Computed properties of PbTiP2O8 (C2/m)

PbTiP2O8 was derived from CaTiP2O8 (C2/m; itself a constructed crystal) by replacing Ca by Pb.

We optimised the atoms and lattice with plane-wave r2SCAN in VASP, keeping the symmetry. We then ran the hybrid HSE06 (VASP) on the result. For comparison we relaxed it with PBEsol (Quantum ESPRESSO).

Computing times, on virtual CPUs of a shared AMD EPYC server
Method | k-points | One run
r2SCAN (VASP) | 6×6×4 | not given
r2SCAN (GPAW) | 6×6×4 | 6.5 min on 8 CPUs
PBEsol (Quantum ESPRESSO) | 6×6×4 | not given
r2SCAN+rVV10 (VASP) | 6×6×4 | not given
mTASK (VASP) | 6×6×4 | not given
Hartree-Fock (VASP) | 3×3×2 | not given
HSE06 (VASP) | 3×3×2 | not given
HSE06+BSE (VASP) | 7×7×5 | not given
One run is the wall time to compute the 12-atom cell from scratch, at fixed geometry with those k-points, plus any analysis of its bands, orbitals and charges, which differs between methods. The time of a method with +BSE in its name includes its semilocal bands and screening, but not the run whose gap it borrows.

A machine-learned potential finds that this structure, once disturbed, distorts and gains at least 7 meV per atom. Spin-orbit coupling is left out of the properties listed below, though the crystal holds Pb. The formation energy's elemental references include orthorhombic P.

Method | Band gap (eV) | Formation energy (eV/atom) | Volume per atom (Å³)
r2SCAN | 3.02 | −2.599 | 13.12
HSE06 | 4.16 | n/a | n/a
PBEsol | 2.62 | −2.423 | 13.10

In r2SCAN the gap is nearly direct; the valence edge is mainly O p; the conduction edge is mainly Ti d. Hartree-Fock typically makes a semiconductor's gap 5.9 eV too wide. Hartree-Fock in the program VASP disagrees on the band gap, giving 12.45 eV. Excitons were added by the Bethe-Salpeter equation (HSE06+BSE, in VASP), on r2SCAN bands moved rigidly to the gap of HSE06. In tests, such excitons' binding energies lay 10 to 90% above those of published calculations. The ions are held still. In a polar crystal their screening weakens the real binding, at times severalfold if it is well under 1 eV. The equation's k-mesh and limited bands can put its refractive index 5% off, or 10% near the absorption edge. HSE06's gap is often 1 to 3 eV too narrow in a wide-gap crystal, and about 1 eV in a thin film, which puts the excitons too low by as much, and an index up to 15% too high. In HSE06+BSE, the lowest direct exciton's binding energy is 1.08 eV, the lowest bright exciton's energy is 3.48 eV and the mean refractive index at 589 nm is 2.03. The binding energy counts from the smallest direct gap, and that exciton is dark or weak.

At 0 K, the machine-learned potential MACE-MPA-0 finds it unstable, with imaginary vibration at the zone centre (down to 38i cm⁻¹).

The crystal is monoclinic (C2/m). Its primitive cell in POSCAR format:
PbTiP2O8
1.0
0.1585 -2.608 4.0785
0.1585 2.608 4.0785
-7.403 0 -0.1117
O P Pb Ti
8 2 1 1
Direct
0.226 0.226 0.5686
0.774 0.774 0.4314
0.3052 0.3052 0.9077
0.6948 0.6948 0.0923
0.7707 0.289 0.3105
0.2293 0.711 0.6895
0.711 0.2293 0.6895
0.289 0.7707 0.3105
0.3631 0.3631 0.7179
0.6369 0.6369 0.2821
0 0 0
0 0 0.5